Relaxed structures from a DFT study of Rh(C2H4)Cp adsorbed on Rh(111)

They can include metastable forms and reference structures, such as a clean host or a free molecule. Learned potentials proposed many of the starting structures, and made any amorphous part.

A slab (C7H9Rh65), relaxed in rev-vdW-DF2 with the first 32 atoms held:
81
Lattice="10.7803 0 0 -5.3901 9.336 0 0 0 25" pbc="T T F"
Rh 0 1.556 6
Rh 2.695 1.556 6
Rh 5.39 1.556 6
Rh 8.085 1.556 6
Rh -1.347 3.89 6
Rh 1.347 3.89 6
Rh 4.043 3.89 6
Rh 6.738 3.89 6
Rh -2.695 6.224 6
Rh 0 6.224 6
Rh 2.695 6.224 6
Rh 5.39 6.224 6
Rh -4.043 8.558 6
Rh -1.348 8.558 6
Rh 1.348 8.558 6
Rh 4.043 8.558 6
Rh 1.347 0.778 8.2
Rh 4.043 0.778 8.2
Rh 6.738 0.778 8.2
Rh 9.433 0.778 8.2
Rh 0 3.112 8.2
Rh 2.695 3.112 8.2
Rh 5.39 3.112 8.2
Rh 8.085 3.112 8.2
Rh -1.347 5.446 8.2
Rh 1.347 5.446 8.2
Rh 4.043 5.446 8.2
Rh 6.738 5.446 8.2
Rh -2.695 7.78 8.2
Rh 0 7.78 8.2
Rh 2.695 7.78 8.2
Rh 5.39 7.78 8.2
Rh 6.727 7.013 10.348
Rh -0.005 0.02 10.371
Rh 2.693 0.004 10.369
Rh 8.077 0.009 10.355
Rh -1.35 2.345 10.382
Rh 1.339 2.344 10.374
Rh 4.033 2.336 10.359
Rh 6.729 2.337 10.358
Rh -2.681 4.666 10.406
Rh -0.014 4.656 10.397
Rh 2.678 4.66 10.38
Rh 5.385 4.671 10.36
Rh -1.354 6.998 10.361
Rh 1.339 6.998 10.357
Rh 4.035 7.006 10.356
Rh -0.02 9.33 10.378
Rh 2.715 1.547 12.519
Rh 5.373 1.549 12.528
Rh 8.04 1.548 12.511
Rh 4.04 3.885 12.529
Rh 6.689 3.88 12.535
Rh -2.793 6.228 12.534
Rh 0.078 6.239 12.493
Rh 2.709 6.234 12.519
Rh 5.37 6.229 12.526
Rh -4.068 8.559 12.516
Rh 1.357 8.559 12.523
Rh 4.029 8.561 12.522
Rh -0.008 1.547 12.577
Rh 1.37 3.913 12.646
Rh -1.36 8.526 12.599
Rh -1.422 3.938 12.812
C -0.153 2.737 14.434
H 0.036 1.618 14.538
Rh -1.215 6.145 14.582
C 0.923 3.689 14.758
H -1.34 8.99 14.768
C -1.405 3.28 14.933
H 8.488 2.665 15.102
H 1.916 3.327 15.05
C -1.673 8.116 15.361
C 0.307 4.727 15.596
H -2.74 8.125 15.598
C -1.08 4.424 15.786
H 0.317 7.758 16.139
C -0.735 7.463 16.189
H 0.907 5.353 16.253
H -1.676 4.69 16.663
H -1.052 7.011 17.134

A slab (C7H9Rh65), relaxed in rev-vdW-DF2 with the first 32 atoms held:
81
Lattice="10.7803 0 0 -5.3901 9.336 0 0 0 25" pbc="T T F"
Rh 0 1.556 6
Rh 2.695 1.556 6
Rh 5.39 1.556 6
Rh 8.085 1.556 6
Rh -1.347 3.89 6
Rh 1.347 3.89 6
Rh 4.043 3.89 6
Rh 6.738 3.89 6
Rh -2.695 6.224 6
Rh 0 6.224 6
Rh 2.695 6.224 6
Rh 5.39 6.224 6
Rh -4.043 8.558 6
Rh -1.348 8.558 6
Rh 1.348 8.558 6
Rh 4.043 8.558 6
Rh 1.347 0.778 8.2
Rh 4.043 0.778 8.2
Rh 6.738 0.778 8.2
Rh 9.433 0.778 8.2
Rh 0 3.112 8.2
Rh 2.695 3.112 8.2
Rh 5.39 3.112 8.2
Rh 8.085 3.112 8.2
Rh -1.347 5.446 8.2
Rh 1.347 5.446 8.2
Rh 4.043 5.446 8.2
Rh 6.738 5.446 8.2
Rh -2.695 7.78 8.2
Rh 0 7.78 8.2
Rh 2.695 7.78 8.2
Rh 5.39 7.78 8.2
Rh 6.726 7.014 10.348
Rh -0.004 0.021 10.372
Rh 2.694 0.004 10.37
Rh 8.077 0.009 10.355
Rh -1.351 2.346 10.382
Rh 1.339 2.344 10.374
Rh 4.033 2.336 10.359
Rh 6.729 2.337 10.358
Rh -2.681 4.666 10.405
Rh -0.014 4.656 10.397
Rh 2.677 4.661 10.38
Rh 5.385 4.671 10.36
Rh -1.354 7 10.363
Rh 1.339 6.998 10.356
Rh 4.035 7.006 10.356
Rh -0.021 9.33 10.379
Rh 2.714 1.549 12.519
Rh 8.04 1.549 12.511
Rh 5.373 1.55 12.528
Rh 4.04 3.885 12.529
Rh 6.688 3.88 12.534
Rh -2.797 6.228 12.531
Rh 0.082 6.238 12.491
Rh 2.71 6.235 12.519
Rh 5.369 6.229 12.525
Rh -4.069 8.559 12.516
Rh 1.358 8.559 12.522
Rh 4.029 8.562 12.521
Rh -0.008 1.548 12.577
Rh 1.369 3.915 12.647
Rh -1.36 8.524 12.609
Rh -1.422 3.941 12.812
C -0.157 2.752 14.435
H 0.034 1.633 14.537
Rh -1.216 6.162 14.575
H -1.3 9.03 14.726
C 0.918 3.704 14.76
C -1.411 3.292 14.933
H 8.485 2.676 15.104
H 1.911 3.344 15.056
C -1.651 8.154 15.313
H -2.718 8.182 15.548
C 0.299 4.745 15.596
C -1.088 4.439 15.783
H 0.332 7.783 16.108
C -0.723 7.499 16.155
H 0.897 5.371 16.255
H -1.689 4.709 16.657
H -1.052 7.068 17.107

A slab (C7H9Rh65), relaxed in rev-vdW-DF2 with the first 32 atoms held:
81
Lattice="10.7803 0 0 -5.3901 9.336 0 0 0 25" pbc="T T F"
Rh 0 1.556 6
Rh 2.695 1.556 6
Rh 5.39 1.556 6
Rh 8.085 1.556 6
Rh -1.347 3.89 6
Rh 1.347 3.89 6
Rh 4.043 3.89 6
Rh 6.738 3.89 6
Rh -2.695 6.224 6
Rh 0 6.224 6
Rh 2.695 6.224 6
Rh 5.39 6.224 6
Rh -4.043 8.558 6
Rh -1.348 8.558 6
Rh 1.348 8.558 6
Rh 4.043 8.558 6
Rh 1.347 0.778 8.2
Rh 4.043 0.778 8.2
Rh 6.738 0.778 8.2
Rh 9.433 0.778 8.2
Rh 0 3.112 8.2
Rh 2.695 3.112 8.2
Rh 5.39 3.112 8.2
Rh 8.085 3.112 8.2
Rh -1.347 5.446 8.2
Rh 1.347 5.446 8.2
Rh 4.043 5.446 8.2
Rh 6.738 5.446 8.2
Rh -2.695 7.78 8.2
Rh 0 7.78 8.2
Rh 2.695 7.78 8.2
Rh 5.39 7.78 8.2
Rh 2.684 0.003 10.359
Rh 8.082 0.019 10.386
Rh 10.766 0.017 10.366
Rh 1.33 2.335 10.363
Rh 4.046 2.334 10.377
Rh 6.748 2.33 10.377
Rh 9.414 2.334 10.405
Rh -2.681 4.656 10.378
Rh -0.011 4.659 10.372
Rh 2.7 4.657 10.375
Rh 5.397 4.663 10.367
Rh -4.046 7.008 10.364
Rh -1.351 7.002 10.355
Rh 1.344 7 10.363
Rh 4.038 7.013 10.367
Rh 0.005 9.334 10.351
Rh 2.66 1.549 12.525
Rh 5.313 1.492 12.527
Rh 1.358 3.901 12.512
Rh 6.753 3.983 12.486
Rh -0.006 6.23 12.53
Rh 2.688 6.225 12.531
Rh 5.375 6.248 12.524
Rh -2.698 6.256 12.526
Rh 1.319 8.532 12.526
Rh 4.024 8.535 12.523
Rh -4.059 8.565 12.528
Rh -1.364 8.555 12.524
Rh -0.026 1.575 12.613
Rh 4.055 3.876 12.591
Rh -1.358 3.92 12.654
Rh 8.016 1.505 12.786
C -0.774 2.048 14.538
Rh 6.276 2.776 14.555
C 8.825 1.209 14.828
C -1.222 3.451 14.766
H 3.771 4.134 14.769
H 8.942 0.14 15.033
H 0.208 1.744 14.954
H -0.494 4.209 15.077
C 4.359 3.397 15.352
H 3.804 2.487 15.598
C 8.32 3.371 15.554
C 7.916 2.009 15.661
H 5.694 4.923 16.118
C 5.407 3.869 16.172
H 8.018 4.179 16.219
H 7.345 1.573 16.489
H 5.64 3.364 17.116

A slab (C7H9Rh65), relaxed in rev-vdW-DF2 with the first 32 atoms held:
81
Lattice="10.7803 0 0 -5.3901 9.336 0 0 0 25" pbc="T T F"
Rh 0 1.556 6
Rh 2.695 1.556 6
Rh 5.39 1.556 6
Rh 8.085 1.556 6
Rh -1.347 3.89 6
Rh 1.347 3.89 6
Rh 4.043 3.89 6
Rh 6.738 3.89 6
Rh -2.695 6.224 6
Rh 0 6.224 6
Rh 2.695 6.224 6
Rh 5.39 6.224 6
Rh -4.043 8.558 6
Rh -1.348 8.558 6
Rh 1.348 8.558 6
Rh 4.043 8.558 6
Rh 1.347 0.778 8.2
Rh 4.043 0.778 8.2
Rh 6.738 0.778 8.2
Rh 9.433 0.778 8.2
Rh 0 3.112 8.2
Rh 2.695 3.112 8.2
Rh 5.39 3.112 8.2
Rh 8.085 3.112 8.2
Rh -1.347 5.446 8.2
Rh 1.347 5.446 8.2
Rh 4.043 5.446 8.2
Rh 6.738 5.446 8.2
Rh -2.695 7.78 8.2
Rh 0 7.78 8.2
Rh 2.695 7.78 8.2
Rh 5.39 7.78 8.2
Rh 2.689 0.002 10.359
Rh 8.068 0.019 10.397
Rh 10.763 0.005 10.369
Rh 1.336 2.339 10.358
Rh 4.049 2.337 10.363
Rh 6.751 2.326 10.387
Rh 9.414 2.331 10.385
Rh -2.689 4.67 10.35
Rh -0.002 4.674 10.362
Rh 2.704 4.675 10.37
Rh 5.397 4.668 10.375
Rh -1.349 7.005 10.357
Rh 1.348 7.019 10.376
Rh 4.034 7.02 10.376
Rh 6.731 7.01 10.359
Rh 0.009 9.333 10.365
Rh 5.291 1.506 12.493
Rh 0.023 1.586 12.514
Rh 2.663 1.564 12.519
Rh -1.345 3.925 12.525
Rh 1.345 3.898 12.526
Rh 6.751 3.966 12.515
Rh -2.703 6.239 12.526
Rh -0.007 6.227 12.529
Rh 2.687 6.211 12.52
Rh 5.378 6.246 12.531
Rh -1.374 8.549 12.525
Rh -4.04 8.567 12.528
Rh 4.06 3.882 12.575
Rh 1.294 8.568 12.633
Rh 4.053 8.556 12.591
Rh 8.092 1.615 12.823
C 8.483 0.045 14.435
H 3.954 8.636 14.534
Rh 6.168 2.657 14.586
C 1.715 8.942 14.731
C 8.665 1.376 14.984
H 3.807 4.12 14.951
H 1.523 7.905 15.041
H 9.643 1.832 15.144
C 4.253 3.245 15.446
H 3.595 2.375 15.509
C 6.517 0.668 15.568
C 7.52 1.668 15.844
H 5.649 0.467 16.198
C 5.3 3.43 16.371
H 5.719 4.429 16.53
H 7.624 2.232 16.773
H 5.419 2.736 17.208

A slab (C7H9Rh65), relaxed in rev-vdW-DF2 with the first 32 atoms held:
81
Lattice="10.7803 0 0 -5.3901 9.336 0 0 0 25" pbc="T T F"
Rh 0 1.556 6
Rh 2.695 1.556 6
Rh 5.39 1.556 6
Rh 8.085 1.556 6
Rh -1.347 3.89 6
Rh 1.347 3.89 6
Rh 4.043 3.89 6
Rh 6.738 3.89 6
Rh -2.695 6.224 6
Rh 0 6.224 6
Rh 2.695 6.224 6
Rh 5.39 6.224 6
Rh -4.043 8.558 6
Rh -1.348 8.558 6
Rh 1.348 8.558 6
Rh 4.043 8.558 6
Rh 1.347 0.778 8.2
Rh 4.043 0.778 8.2
Rh 6.738 0.778 8.2
Rh 9.433 0.778 8.2
Rh 0 3.112 8.2
Rh 2.695 3.112 8.2
Rh 5.39 3.112 8.2
Rh 8.085 3.112 8.2
Rh -1.347 5.446 8.2
Rh 1.347 5.446 8.2
Rh 4.043 5.446 8.2
Rh 6.738 5.446 8.2
Rh -2.695 7.78 8.2
Rh 0 7.78 8.2
Rh 2.695 7.78 8.2
Rh 5.39 7.78 8.2
Rh 8.072 0.002 10.365
Rh -1.345 2.346 10.361
Rh 1.358 2.329 10.39
Rh 4.036 2.332 10.371
Rh 6.731 2.338 10.363
Rh -2.693 4.682 10.372
Rh -0.002 4.678 10.371
Rh 2.692 4.671 10.363
Rh 5.386 4.67 10.362
Rh -4.038 7.005 10.362
Rh -1.361 7.007 10.376
Rh 1.332 7.007 10.373
Rh 4.037 7.006 10.365
Rh -5.386 9.333 10.363
Rh -2.69 9.326 10.374
Rh -0.019 9.331 10.382
Rh -0.028 1.566 12.53
Rh 5.426 1.589 12.518
Rh 8.085 1.567 12.528
Rh -1.356 3.885 12.526
Rh 1.345 3.898 12.524
Rh 4.038 3.908 12.528
Rh 6.735 3.907 12.535
Rh -0.005 6.24 12.539
Rh 2.691 6.23 12.531
Rh 5.377 6.221 12.529
Rh -4.104 8.55 12.514
Rh 1.365 8.57 12.54
Rh 4.021 8.564 12.53
Rh 2.677 1.556 12.586
Rh -2.728 6.232 12.591
Rh -1.322 8.6 12.706
C 3.401 0.26 14.428
H 2.681 1.205 14.37
Rh -1.365 6.854 14.725
H -3.722 8.273 14.675
H 4.262 0.636 15.002
H 0.749 4.646 14.994
C -2.705 8.474 15.087
C 0.081 5.289 15.566
H -1.812 4.078 15.665
C -1.267 4.977 15.943
H 1.357 7.09 15.982
C 0.412 6.569 16.115
H -2.8 8.566 16.181
C -1.761 6.052 16.743
C -0.715 7.035 16.85
H -2.749 6.108 17.192
H -0.773 7.976 17.392

A slab (C7H9Rh65), relaxed in rev-vdW-DF2 with the first 32 atoms held:
81
Lattice="10.7803 0 0 -5.3901 9.336 0 0 0 25" pbc="T T F"
Rh 0 1.556 6
Rh 2.695 1.556 6
Rh 5.39 1.556 6
Rh 8.085 1.556 6
Rh -1.347 3.89 6
Rh 1.347 3.89 6
Rh 4.043 3.89 6
Rh 6.738 3.89 6
Rh -2.695 6.224 6
Rh 0 6.224 6
Rh 2.695 6.224 6
Rh 5.39 6.224 6
Rh -4.043 8.558 6
Rh -1.348 8.558 6
Rh 1.348 8.558 6
Rh 4.043 8.558 6
Rh 1.347 0.778 8.2
Rh 4.043 0.778 8.2
Rh 6.738 0.778 8.2
Rh 9.433 0.778 8.2
Rh 0 3.112 8.2
Rh 2.695 3.112 8.2
Rh 5.39 3.112 8.2
Rh 8.085 3.112 8.2
Rh -1.347 5.446 8.2
Rh 1.347 5.446 8.2
Rh 4.043 5.446 8.2
Rh 6.738 5.446 8.2
Rh -2.695 7.78 8.2
Rh 0 7.78 8.2
Rh 2.695 7.78 8.2
Rh 5.39 7.78 8.2
Rh 0.004 0.017 10.367
Rh 8.076 0.016 10.359
Rh 1.335 2.337 10.382
Rh 4.032 2.331 10.355
Rh 6.73 2.336 10.364
Rh -1.345 2.359 10.389
Rh -2.679 4.671 10.393
Rh -0.001 4.665 10.396
Rh 2.672 4.655 10.389
Rh 5.384 4.67 10.359
Rh -4.042 7.008 10.357
Rh -1.349 7.005 10.361
Rh 1.342 7.007 10.351
Rh 4.038 7.007 10.353
Rh -2.687 9.333 10.387
Rh -0.029 9.324 10.393
Rh 2.716 1.543 12.515
Rh 5.383 1.555 12.521
Rh 8.051 1.559 12.52
Rh 4.057 3.893 12.522
Rh 6.707 3.891 12.534
Rh -2.812 6.237 12.512
Rh 2.714 6.243 12.516
Rh 5.359 6.233 12.524
Rh 0.093 6.258 12.483
Rh -4.08 8.556 12.517
Rh 1.367 8.565 12.526
Rh 4.029 8.569 12.518
Rh -0.021 1.556 12.58
Rh 1.384 3.896 12.738
Rh -1.379 3.938 12.771
Rh -1.369 8.531 12.816
Rh -1.322 6.351 14.497
C -0.007 2.081 14.624
C 1.232 2.879 14.701
C -1.124 3.042 14.724
C 0.9 4.266 14.822
H 2.94 0.308 14.95
H 4.755 0.519 14.941
C -0.584 4.389 14.914
C -1.474 9.143 14.885
H 2.188 2.459 15.019
H -0.072 1.114 15.137
H 8.689 2.742 15.134
H 1.566 5.021 15.24
C -1.349 7.969 15.746
H -1.032 4.96 15.813
H -0.395 7.875 16.291
H -2.225 7.735 16.375
